Relaxed structures: I41/amd Mo2N(101) on P212121 BaSiO3(001)

5 cells of Mo2N(101) on 4 of BaSiO3(001), with [10-1] along [100]; the film is strained by +4.8% and +1.7% in the plane and −1.9% along its normal. The learned potential PET-MAD placed the film on the substrate, for up to three pairs of terminations. DFT then relaxed up to 6 Å on each side of the interface, with the rest of the substrate held and the rest of the film rigid, and the same atoms of each slab alone.

The interface (24 Ba, 80 Mo, 40 N, 72 O and 24 Si atoms), relaxed in r2SCAN+rVV10:
240
Lattice="-9.1388 0 0 -4.5694 -11.153 0 0 0 46.08" pbc="T T F"
O -10.235 -8.881 6.991
O -5.666 -8.881 6.991
O -10.235 -3.305 6.991
O -5.666 -3.305 6.991
Ba -7.881 -7.36 7.281
Ba -3.311 -7.36 7.281
Ba -7.881 -1.784 7.281
Ba -3.311 -1.784 7.281
O -10.241 -5.999 7.778
O -5.672 -5.999 7.778
O -5.672 -0.422 7.778
O -1.102 -0.422 7.778
Si -9.937 -10.025 8.047
Si -5.368 -10.025 8.047
Si -9.937 -4.449 8.047
Si -5.368 -4.449 8.047
O -12.868 -9.98 8.428
O -8.299 -9.98 8.428
O -8.299 -4.404 8.428
O -3.729 -4.404 8.428
O -10.582 -9.638 9.557
O -6.013 -9.638 9.557
O -10.582 -4.061 9.557
O -6.013 -4.061 9.557
Si -12.206 -9.497 9.876
Si -7.636 -9.497 9.876
Si -7.636 -3.92 9.876
Si -3.067 -3.92 9.876
O -7.934 -7.926 10.065
O -3.364 -7.926 10.065
O -7.934 -2.349 10.065
O -3.364 -2.349 10.065
Ba -10.164 -6.618 10.731
Ba -5.594 -6.618 10.731
Ba -5.594 -1.042 10.731
Ba -1.025 -1.042 10.731
O -12.549 -10.489 11.08
O -7.98 -10.489 11.08
O -7.98 -4.912 11.08
O -3.41 -4.912 11.08
O -10.297 -7.723 13.115
O -5.727 -7.723 13.115
O -5.727 -2.147 13.115
O -1.158 -2.147 13.115
Ba -12.654 -9.397 13.438
Ba -8.085 -9.397 13.438
Ba -8.085 -3.82 13.438
Ba -3.515 -3.82 13.438
O -10.31 -10.706 14.025
O -5.74 -10.706 14.025
O -10.31 -5.129 14.025
O -5.74 -5.129 14.025
Si -10.61 -6.682 14.289
Si -6.04 -6.682 14.289
Si -6.04 -1.105 14.289
Si -1.471 -1.105 14.289
O -7.663 -6.795 14.657
O -3.093 -6.795 14.657
O -7.663 -1.219 14.657
O -3.093 -1.219 14.657
O -9.948 -7.146 15.747
O -5.378 -7.146 15.747
O -5.378 -1.569 15.747
O -0.809 -1.569 15.747
Si -8.325 -7.26 16.115
Si -3.756 -7.26 16.115
Si -8.325 -1.683 16.115
Si -3.756 -1.683 16.115
O -12.595 -8.812 16.379
O -8.025 -8.812 16.379
O -8.025 -3.236 16.379
O -3.456 -3.236 16.379
Ba -10.37 -10.121 16.966
Ba -5.8 -10.121 16.966
Ba -10.37 -4.544 16.966
Ba -5.8 -4.544 16.966
O -8.012 -6.218 17.289
O -3.443 -6.218 17.289
O -8.012 -0.641 17.289
O -3.443 -0.641 17.289
O -10.128 -3.36 19.306
O -5.752 -3.388 19.292
O -5.692 -9.101 19.446
O -10.308 -9.198 19.452
Ba -7.894 -7.36 19.606
Ba -3.295 -7.388 19.649
Ba -7.89 -1.831 19.634
Ba -3.292 -1.684 19.601
O -10.292 -5.996 19.842
O -5.508 -5.988 20.015
Si -9.89 -4.544 20.361
Si -5.331 -4.448 20.412
O -1.034 -0.511 20.366
O -5.742 -0.611 20.47
Si -5.364 -10.105 20.649
Si -10.007 -10.207 20.657
O -8.284 -4.665 20.796
O -3.764 -4.008 20.789
O -8.359 -10.18 20.942
O -12.929 -9.838 21.114
O -10.553 -4.101 21.827
O -6.006 -4.24 21.924
O -10.644 -9.686 22.128
O -6.096 -9.728 22.094
O -7.988 -7.927 22.231
Si -3.003 -4.356 22.225
Si -7.632 -4.13 22.235
Si -7.711 -9.494 22.305
O -7.951 -2.583 22.372
O -3.253 -5.889 22.498
Si -12.229 -9.806 22.62
Ba -5.612 -6.848 23.051
Ba -1.026 -1.509 23.056
O -3.338 -3.175 23.304
Ba -5.585 -1.415 23.306
O -12.604 -8.467 23.424
Ba -10.155 -7.021 23.387
O -7.965 -5.192 23.408
O -7.941 -0.027 23.407
O -8.193 -10.346 23.581
Mo -3.152 -3.235 25.425
Mo -7.846 -9.948 25.55
Mo -3.62 -8.267 25.525
Mo -7.792 -5.303 25.465
Mo -8.132 -0.327 25.527
Mo -6.695 -7.689 26.399
Mo -2.096 -0.917 26.445
Mo -11.222 -5.209 26.488
Mo -6.663 -3.343 26.488
Mo -11.27 -9.864 26.553
N -4.637 -3.18 26.731
N -9.218 -5.425 26.855
N -9.23 -9.906 27
Mo -5.015 -9.873 27.003
N -4.727 -7.637 27.137
Mo -5.07 -5.36 27.136
N -9.27 -0.953 27.135
Mo -9.589 -7.593 27.168
Mo -9.64 -3.227 27.159
Mo -5.025 -1.019 27.168
N -7.72 -7.66 28.135
N -3.195 -5.447 28.131
N -7.76 -3.183 28.135
N -3.161 -0.975 28.145
Mo -12.053 -7.576 28.235
Mo -7.575 -5.45 28.226
Mo -3.071 -3.161 28.201
Mo -7.478 -1.024 28.241
N -12.286 -9.888 28.258
Mo -7.521 -9.872 28.266
Mo -5.838 -7.603 29.029
Mo -10.362 -9.88 29.11
Mo -10.445 -5.391 29.087
Mo -5.891 -3.218 29.107
Mo -1.277 -1.039 29.051
Mo -4.378 -9.846 29.874
Mo -8.931 -7.589 29.876
Mo -4.354 -5.395 29.87
Mo -8.916 -3.16 29.88
Mo -4.366 -0.951 29.88
N -11.597 -9.858 30.841
Mo -7.087 -9.878 30.849
Mo -11.657 -7.648 30.849
N -7.028 -7.628 30.841
Mo -7.087 -5.417 30.849
N -2.459 -5.397 30.841
N -7.028 -3.167 30.841
Mo -2.518 -3.186 30.849
Mo -7.087 -0.956 30.849
N -2.459 -0.936 30.841
Mo -9.717 -9.949 31.782
N -5.211 -9.947 31.799
N -9.78 -7.717 31.799
Mo -5.147 -7.718 31.782
Mo -9.717 -5.487 31.782
N -5.211 -5.486 31.799
N -9.78 -3.256 31.799
Mo -5.147 -3.257 31.782
N -5.211 -1.025 31.799
Mo -0.578 -1.026 31.782
Mo -12.469 -10.021 32.754
Mo -7.9 -7.79 32.754
Mo -3.33 -5.56 32.754
Mo -7.899 -3.329 32.754
Mo -3.33 -1.099 32.754
Mo -6.388 -9.813 33.558
Mo -10.958 -7.582 33.558
Mo -6.388 -5.351 33.558
Mo -1.819 -3.121 33.558
Mo -6.388 -0.89 33.558
Mo -9.137 -9.878 34.524
N -4.496 -9.931 34.537
N -9.065 -7.7 34.537
Mo -4.568 -7.648 34.524
N -4.496 -5.469 34.537
Mo -9.137 -5.417 34.524
N -9.065 -3.239 34.537
Mo -4.568 -3.186 34.524
Mo -9.137 -0.956 34.524
N -4.496 -1.008 34.537
N -7.276 -10.036 35.429
N -11.845 -7.805 35.429
N -7.276 -5.574 35.429
N -2.706 -3.344 35.429
N -7.276 -1.113 35.429
Mo -11.727 -9.947 35.502
Mo -7.158 -7.717 35.502
Mo -2.588 -5.486 35.502
Mo -7.158 -3.256 35.502
Mo -2.588 -1.025 35.502
Mo -5.446 -9.971 36.417
Mo -10.015 -7.74 36.417
Mo -5.446 -5.51 36.417
Mo -10.015 -3.279 36.417
Mo -5.446 -1.049 36.417
Mo -8.43 -9.936 37.311
Mo -3.861 -7.705 37.311
Mo -8.43 -5.475 37.311
Mo -3.861 -3.244 37.311
Mo -8.43 -1.013 37.311
Mo -11.177 -9.964 38.085
Mo -6.607 -7.734 38.085
Mo -11.177 -5.503 38.085
Mo -6.607 -3.272 38.085
Mo -2.038 -1.042 38.085
N -6.65 -10.04 38.257
N -11.22 -7.809 38.257
N -6.65 -5.578 38.257
N -2.081 -3.348 38.257
N -6.65 -1.117 38.257
Mo -4.83 -9.858 38.902
Mo -9.4 -7.627 38.902
Mo -4.83 -5.396 38.902
Mo -9.4 -3.166 38.902
Mo -4.83 -0.935 38.902
N -9.402 -9.997 39.111
N -4.832 -7.767 39.111
N -9.402 -5.536 39.111
N -4.832 -3.305 39.111
N -9.402 -1.075 39.111

The strained slab of I41/amd Mo2N(101) alone (80 Mo and 40 N atoms), relaxed in r2SCAN+rVV10:
120
Lattice="-9.1388 0 0 -4.5694 -11.153 0 0 0 26.88" pbc="T T F"
Mo -7.939 -9.806 6.731
Mo -3.368 -7.574 6.73
Mo -7.94 -5.345 6.733
Mo -3.371 -3.113 6.733
Mo -7.939 -0.883 6.732
Mo -11.485 -9.694 7.559
Mo -6.916 -7.465 7.559
Mo -2.346 -5.233 7.558
Mo -6.916 -3.002 7.558
Mo -2.347 -0.772 7.559
N -9.495 -9.814 7.98
N -4.926 -7.582 7.977
N -9.496 -5.352 7.982
N -4.927 -3.122 7.982
N -9.496 -0.891 7.98
Mo -5.307 -9.79 8.213
Mo -9.877 -7.561 8.213
Mo -5.307 -5.331 8.213
Mo -9.876 -3.098 8.212
Mo -5.307 -0.868 8.213
N -12.564 -9.808 9.231
N -7.995 -7.578 9.231
N -3.425 -5.347 9.231
N -7.994 -3.116 9.231
N -3.425 -0.886 9.231
Mo -7.812 -9.715 9.303
Mo -3.243 -7.485 9.302
Mo -7.81 -5.254 9.303
Mo -3.241 -3.024 9.303
Mo -7.811 -0.793 9.303
Mo -10.676 -9.778 10.14
Mo -6.107 -7.547 10.14
Mo -10.675 -5.317 10.139
Mo -6.105 -3.086 10.139
Mo -1.537 -0.855 10.139
Mo -4.61 -9.721 10.948
Mo -9.18 -7.491 10.948
Mo -4.61 -5.261 10.948
Mo -9.179 -3.03 10.948
Mo -4.61 -0.799 10.948
Mo -7.335 -9.763 11.923
N -11.846 -9.743 11.915
Mo -11.905 -7.532 11.923
N -7.276 -7.513 11.915
Mo -7.335 -5.302 11.923
N -2.707 -5.282 11.915
N -7.276 -3.051 11.915
Mo -2.766 -3.071 11.923
Mo -7.335 -0.841 11.923
N -2.707 -0.821 11.915
Mo -9.965 -9.833 12.856
N -5.459 -9.832 12.873
N -10.028 -7.602 12.873
Mo -5.395 -7.603 12.856
Mo -9.965 -5.372 12.856
N -5.459 -5.371 12.873
N -10.028 -3.14 12.873
Mo -5.395 -3.142 12.856
N -5.459 -0.91 12.873
Mo -0.826 -0.911 12.856
Mo -12.717 -9.906 13.828
Mo -8.148 -7.675 13.828
Mo -3.578 -5.445 13.828
Mo -8.148 -3.214 13.828
Mo -3.578 -0.983 13.828
Mo -6.636 -9.697 14.632
Mo -11.206 -7.467 14.632
Mo -6.636 -5.236 14.632
Mo -2.067 -3.006 14.632
Mo -6.636 -0.775 14.632
Mo -9.385 -9.763 15.598
N -4.744 -9.815 15.611
N -9.313 -7.585 15.611
Mo -4.816 -7.532 15.598
N -4.744 -5.354 15.611
Mo -9.385 -5.302 15.598
N -9.313 -3.124 15.611
Mo -4.816 -3.071 15.598
N -4.744 -0.893 15.611
Mo -9.385 -0.841 15.598
N -7.524 -9.921 16.503
N -12.093 -7.69 16.503
N -7.524 -5.459 16.503
N -2.954 -3.229 16.503
N -7.524 -0.998 16.503
Mo -11.975 -9.832 16.576
Mo -7.406 -7.602 16.576
Mo -2.836 -5.371 16.576
Mo -7.406 -3.14 16.576
Mo -2.836 -0.91 16.576
Mo -5.694 -9.856 17.491
Mo -10.264 -7.625 17.491
Mo -5.694 -5.395 17.491
Mo -10.264 -3.164 17.491
Mo -5.694 -0.933 17.491
Mo -8.678 -9.821 18.385
Mo -4.109 -7.59 18.385
Mo -8.678 -5.359 18.385
Mo -4.109 -3.129 18.385
Mo -8.678 -0.898 18.385
Mo -11.425 -9.849 19.159
Mo -6.856 -7.618 19.159
Mo -2.286 -5.388 19.159
Mo -6.856 -3.157 19.159
Mo -2.286 -0.927 19.159
N -6.898 -9.924 19.331
N -11.468 -7.694 19.331
N -6.898 -5.463 19.331
N -2.329 -3.233 19.331
N -6.898 -1.002 19.331
Mo -5.079 -9.743 19.977
Mo -9.648 -7.512 19.977
Mo -5.079 -5.281 19.977
Mo -9.648 -3.051 19.977
Mo -5.079 -0.82 19.977
N -9.65 -9.882 20.185
N -5.08 -7.651 20.185
N -9.65 -5.421 20.185
N -5.08 -3.19 20.185
N -0.511 -0.96 20.185

The interface (24 Ba, 80 Mo, 40 N, 72 O and 24 Si atoms), relaxed in r2SCAN+rVV10:
240
Lattice="-9.1388 0 0 -4.5694 -11.153 0 0 0 46.08" pbc="T T F"
O -10.235 -8.881 6.994
O -5.666 -8.881 6.994
O -10.235 -3.305 6.994
O -5.666 -3.305 6.994
Ba -7.881 -7.36 7.284
Ba -3.311 -7.36 7.284
Ba -7.881 -1.784 7.284
Ba -3.311 -1.784 7.284
O -10.241 -5.999 7.781
O -5.672 -5.999 7.781
O -5.672 -0.422 7.781
O -1.102 -0.422 7.781
Si -9.937 -10.025 8.05
Si -5.368 -10.025 8.05
Si -9.937 -4.449 8.05
Si -5.368 -4.449 8.05
O -12.868 -9.98 8.431
O -8.299 -9.98 8.431
O -8.299 -4.404 8.431
O -3.729 -4.404 8.431
O -10.582 -9.638 9.56
O -6.013 -9.638 9.56
O -10.582 -4.061 9.56
O -6.013 -4.061 9.56
Si -12.206 -9.497 9.879
Si -7.636 -9.497 9.879
Si -7.636 -3.92 9.879
Si -3.067 -3.92 9.879
O -7.934 -7.926 10.068
O -3.364 -7.926 10.068
O -7.934 -2.349 10.068
O -3.364 -2.349 10.068
Ba -10.164 -6.618 10.734
Ba -5.594 -6.618 10.734
Ba -5.594 -1.042 10.734
Ba -1.025 -1.042 10.734
O -12.549 -10.489 11.083
O -7.98 -10.489 11.083
O -7.98 -4.912 11.083
O -3.41 -4.912 11.083
O -10.297 -7.723 13.118
O -5.727 -7.723 13.118
O -5.727 -2.147 13.118
O -1.158 -2.147 13.118
Ba -12.654 -9.397 13.441
Ba -8.085 -9.397 13.441
Ba -8.085 -3.82 13.441
Ba -3.515 -3.82 13.441
O -10.31 -10.706 14.028
O -5.74 -10.706 14.028
O -10.31 -5.129 14.028
O -5.74 -5.129 14.028
Si -10.61 -6.682 14.291
Si -6.04 -6.682 14.291
Si -6.04 -1.105 14.291
Si -1.471 -1.105 14.291
O -7.663 -6.795 14.66
O -3.093 -6.795 14.66
O -7.663 -1.219 14.66
O -3.093 -1.219 14.66
O -9.948 -7.146 15.749
O -5.378 -7.146 15.749
O -5.378 -1.569 15.749
O -0.809 -1.569 15.749
Si -8.325 -7.26 16.118
Si -3.756 -7.26 16.118
Si -8.325 -1.683 16.118
Si -3.756 -1.683 16.118
O -12.595 -8.812 16.382
O -8.025 -8.812 16.382
O -8.025 -3.236 16.382
O -3.456 -3.236 16.382
Ba -10.37 -10.121 16.969
Ba -5.8 -10.121 16.969
Ba -10.37 -4.544 16.969
Ba -5.8 -4.544 16.969
O -8.012 -6.218 17.292
O -3.443 -6.218 17.292
O -8.012 -0.641 17.292
O -3.443 -0.641 17.292
O -10.399 -8.951 19.297
O -5.525 -8.932 19.319
O -10.29 -3.584 19.423
O -5.58 -3.601 19.458
Ba -7.784 -7.23 19.596
Ba -7.859 -1.793 19.602
Ba -3.322 -7.352 19.666
Ba -3.311 -1.827 19.663
O -1.164 -0.426 19.808
O -5.522 -0.398 19.961
Si -5.327 -10.138 20.354
Si -9.939 -10.019 20.39
O -10.234 -6.146 20.439
O -5.592 -6.114 20.537
Si -9.947 -4.582 20.624
Si -5.287 -4.549 20.718
O -12.88 -10.331 20.83
O -8.384 -9.519 20.762
O -8.285 -4.521 20.849
O -3.716 -4.32 21.198
O -6.028 -9.733 21.817
O -10.601 -9.846 21.919
O -10.543 -4.058 22.103
O -6.033 -4.048 22.111
Si -7.63 -9.97 22.172
Si -12.227 -9.722 22.231
O -3.426 -8.177 22.319
Si -7.671 -3.937 22.275
O -7.974 -2.371 22.296
O -3.334 -0.367 22.336
Si -2.961 -4.251 22.689
Ba -9.998 -7.125 23.061
Ba -5.608 -1.314 23.187
Ba -0.983 -1.281 23.196
O -7.952 -8.893 23.337
Ba -5.576 -7.039 23.273
O -3.126 -5.666 23.448
O -8.076 -4.966 23.444
O -12.522 -10.729 23.462
O -3.333 -2.889 23.469
N -3.558 -8.46 25.403
N -8.309 -2.686 25.419
Mo -12.28 -10.506 25.54
Mo -7.717 -8.959 25.517
N -8.161 -6.84 25.478
Mo -3.09 -6.487 25.54
Mo -7.851 -4.605 25.488
N -3.578 -0.055 25.482
Mo -3.273 -2.299 25.603
N -3.636 -4.377 25.706
Mo -5.361 -8.865 26.43
Mo -10.038 -11.139 26.46
Mo -9.963 -6.583 26.483
Mo -5.467 -4.42 26.524
Mo -9.936 -2.356 26.475
Mo -6.937 -2.231 26.99
Mo -2.38 -0.011 27.091
Mo -6.975 -6.726 27.157
Mo -2.352 -4.359 27.222
Mo -11.593 -8.768 27.305
Mo -8.697 -0.006 28.015
Mo -8.614 -8.959 28.118
Mo -8.69 -4.499 28.137
Mo -4.132 -2.196 28.116
N -8.693 -2.074 28.133
N -8.736 -11.08 28.151
N -4.319 -8.729 28.23
N -8.772 -6.623 28.216
Mo -4.154 -6.591 28.169
N -4.215 -4.337 28.231
N -5.959 -11.144 29.108
N -10.475 -8.912 29.084
N -6.004 -6.702 29.148
N -6.025 -2.216 29.075
Mo -6.062 -0.013 29.147
Mo -6.158 -8.92 29.175
Mo -10.662 -6.639 29.191
N -10.568 -4.479 29.171
Mo -6.105 -4.426 29.203
Mo -1.46 -2.204 29.16
Mo -12.339 -8.951 29.985
Mo -7.845 -6.733 30.08
Mo -3.303 -4.505 30.092
Mo -7.855 -2.272 30.057
Mo -3.254 -0.027 30.053
Mo -4.786 -11.069 30.872
Mo -9.355 -8.838 30.872
Mo -4.786 -6.608 30.872
Mo -9.355 -4.377 30.872
Mo -4.786 -2.147 30.872
Mo -11.176 -11.135 31.838
N -6.666 -11.115 31.83
N -11.235 -8.884 31.83
Mo -6.607 -8.904 31.838
Mo -11.176 -6.673 31.838
N -6.666 -6.653 31.83
Mo -6.607 -4.443 31.838
N -2.096 -4.423 31.83
N -6.666 -2.192 31.83
Mo -2.037 -2.212 31.838
N -8.483 -8.973 32.789
Mo -3.977 -8.974 32.772
Mo -8.547 -6.744 32.772
N -3.914 -6.743 32.789
N -8.483 -4.512 32.789
Mo -3.977 -4.513 32.772
Mo -8.547 -2.283 32.772
N -3.914 -2.281 32.789
N -8.483 -0.051 32.789
Mo -3.977 -0.052 32.772
Mo -10.364 -9.047 33.743
Mo -5.794 -6.816 33.743
Mo -10.364 -4.586 33.743
Mo -5.794 -2.355 33.743
Mo -1.225 -0.124 33.743
Mo -11.86 -11.099 34.527
Mo -7.29 -8.869 34.527
Mo -2.721 -6.638 34.527
Mo -7.29 -4.407 34.527
Mo -2.721 -2.177 34.527
Mo -4.505 -8.956 35.392
Mo -9.075 -6.725 35.392
Mo -4.505 -4.494 35.392
Mo -9.075 -2.264 35.392
Mo -4.505 -0.033 35.392
N -9.161 -8.966 35.492
N -4.592 -6.735 35.492
N -9.161 -4.505 35.492
N -4.592 -2.274 35.492
N -0.022 -0.043 35.492
N -6.385 -9.055 36.424
N -10.954 -6.824 36.424
N -6.385 -4.594 36.424
N -1.815 -2.363 36.424
N -6.385 -0.132 36.424
Mo -11.035 -8.979 36.558
Mo -6.465 -6.749 36.558
Mo -1.896 -4.518 36.558
Mo -6.465 -2.288 36.558
Mo -1.896 -0.057 36.558
Mo -8.311 -9.011 37.486
Mo -3.742 -6.78 37.486
Mo -8.311 -4.55 37.486
Mo -3.742 -2.319 37.486
Mo -8.311 -0.088 37.486
Mo -5.256 -8.982 38.132
Mo -9.825 -6.752 38.132
Mo -5.256 -4.521 38.132
Mo -9.825 -2.291 38.132
Mo -5.256 -0.06 38.132
Mo -11.744 -8.994 38.896
Mo -7.175 -6.763 38.896
Mo -2.605 -4.533 38.896
Mo -7.175 -2.302 38.896
Mo -2.605 -0.072 38.896
N -6.98 -9.012 39.099
N -11.549 -6.781 39.099
N -6.98 -4.55 39.099
N -2.41 -2.32 39.099
N -6.98 -0.089 39.099

The strained slab of I41/amd Mo2N(101) alone (80 Mo and 40 N atoms), relaxed in r2SCAN+rVV10:
120
Lattice="-9.1388 0 0 -4.5694 -11.153 0 0 0 26.88" pbc="T T F"
N -12.389 -8.834 6.649
N -7.822 -11.069 6.653
N -7.817 -6.607 6.654
N -3.246 -4.373 6.656
N -7.817 -2.155 6.656
Mo -12.187 -11.021 6.822
Mo -7.611 -8.835 6.82
Mo -3.05 -6.645 6.825
Mo -7.634 -4.388 6.823
Mo -3.066 -2.124 6.822
Mo -9.543 -11.1 7.643
Mo -4.975 -8.859 7.645
Mo -9.535 -6.62 7.644
Mo -4.956 -4.392 7.638
Mo -9.529 -2.178 7.639
Mo -6.538 -11.066 8.245
Mo -6.53 -6.574 8.244
Mo -1.939 -4.348 8.21
Mo -6.515 -2.135 8.21
Mo -11.127 -8.813 8.287
Mo -8.29 -8.85 9.142
Mo -12.874 -11.087 9.15
Mo -3.741 -6.607 9.151
Mo -8.312 -4.39 9.158
Mo -3.743 -2.162 9.158
N -8.37 -11.052 9.315
N -3.826 -8.823 9.326
N -8.367 -6.593 9.316
N -3.777 -4.368 9.307
N -8.349 -2.127 9.307
N -10.178 -4.436 10.249
Mo -10.262 -11.115 10.345
N -5.59 -11.124 10.255
N -10.135 -8.9 10.255
N -5.593 -6.668 10.257
Mo -10.265 -6.627 10.343
Mo -5.683 -4.397 10.338
N -5.609 -2.201 10.252
Mo -1.115 -2.178 10.338
Mo -5.711 -8.871 10.35
Mo -11.991 -8.957 11.198
Mo -7.446 -6.712 11.213
Mo -2.892 -4.476 11.216
Mo -7.463 -2.246 11.214
Mo -2.874 -0.022 11.209
Mo -13.553 -11.034 12.013
Mo -8.984 -8.803 12.013
Mo -4.414 -6.573 12.013
Mo -8.984 -4.342 12.013
Mo -4.414 -2.111 12.013
Mo -10.805 -11.099 12.979
N -6.294 -11.079 12.972
Mo -6.235 -8.869 12.979
N -10.864 -8.849 12.972
Mo -10.805 -6.638 12.979
N -6.294 -6.618 12.972
N -10.864 -4.388 12.972
Mo -6.235 -4.408 12.979
N -6.294 -2.157 12.972
Mo -1.666 -2.177 12.979
Mo -12.745 -8.939 13.913
N -8.111 -8.938 13.93
Mo -8.175 -6.709 13.913
N -3.542 -6.707 13.93
N -8.111 -4.477 13.93
Mo -3.606 -4.478 13.913
Mo -8.175 -2.247 13.913
N -3.542 -2.246 13.93
N -8.111 -0.016 13.93
Mo -3.606 -0.017 13.913
Mo -9.992 -9.012 14.885
Mo -5.423 -6.781 14.885
Mo -9.992 -4.55 14.885
Mo -5.423 -2.32 14.885
Mo -0.853 -0.089 14.885
Mo -11.488 -11.064 15.668
Mo -6.919 -8.833 15.668
Mo -11.488 -6.603 15.668
Mo -6.919 -4.372 15.668
Mo -2.349 -2.142 15.668
Mo -8.703 -11.151 16.534
Mo -4.134 -8.92 16.534
Mo -8.703 -6.69 16.534
Mo -4.134 -4.459 16.534
Mo -8.703 -2.228 16.534
N -8.789 -8.931 16.634
N -4.22 -6.7 16.634
N -8.79 -4.469 16.634
N -4.22 -2.239 16.634
N -8.79 -0.008 16.634
N -6.013 -9.02 17.566
N -10.583 -6.789 17.566
N -6.013 -4.558 17.566
N -1.444 -2.328 17.566
N -6.013 -0.097 17.566
Mo -10.663 -8.944 17.699
Mo -6.094 -6.714 17.699
Mo -10.663 -4.483 17.699
Mo -6.094 -2.252 17.699
Mo -1.524 -0.022 17.699
Mo -7.94 -8.976 18.628
Mo -3.37 -6.745 18.628
Mo -7.94 -4.514 18.628
Mo -3.37 -2.284 18.628
Mo -7.94 -0.053 18.628
Mo -4.884 -8.947 19.274
Mo -9.454 -6.717 19.274
Mo -4.884 -4.486 19.274
Mo -9.454 -2.256 19.274
Mo -4.884 -0.025 19.274
Mo -11.372 -8.959 20.037
Mo -6.803 -6.728 20.037
Mo -2.234 -4.498 20.037
Mo -6.803 -2.267 20.037
Mo -2.234 -0.036 20.037
N -6.608 -8.976 20.241
N -11.177 -6.746 20.241
N -6.608 -4.515 20.241
N -2.038 -2.284 20.241
N -6.608 -0.054 20.241
